Relaxed crystal structures

La3SbN2 (Pmmn), relaxed in r2SCAN+rVV10:
{"group": "Pmmn", "origin": 2, "cell": {"a": 4.378, "b": 12.563, "c": 5.29}, "sites": [["La", "2a", 0.25, 0.25, 0.2217], ["La", "4e", 0.25, 0.0253, 0.7473], ["Sb", "2b", 0.25, 0.75, 0.3055], ["N", "4e", 0.25, 0.0585, 0.1854]]}

La3SbN2 (P21/m), relaxed in r2SCAN+rVV10:
{"group": "P2_1/m", "cell": {"a": 8.302, "b": 3.744, "c": 9.267, "beta": 90.42}, "sites": [["La", "2e", 0.3144, 0.25, 0.8804], ["La", "2e", 0.0669, 0.25, 0.167], ["La", "2e", 0.8053, 0.25, 0.4813], ["N", "2e", 0.8352, 0.25, 0.0265], ["N", "2e", 0.064, 0.25, 0.6566], ["Sb", "2e", 0.4368, 0.25, 0.2985]]}
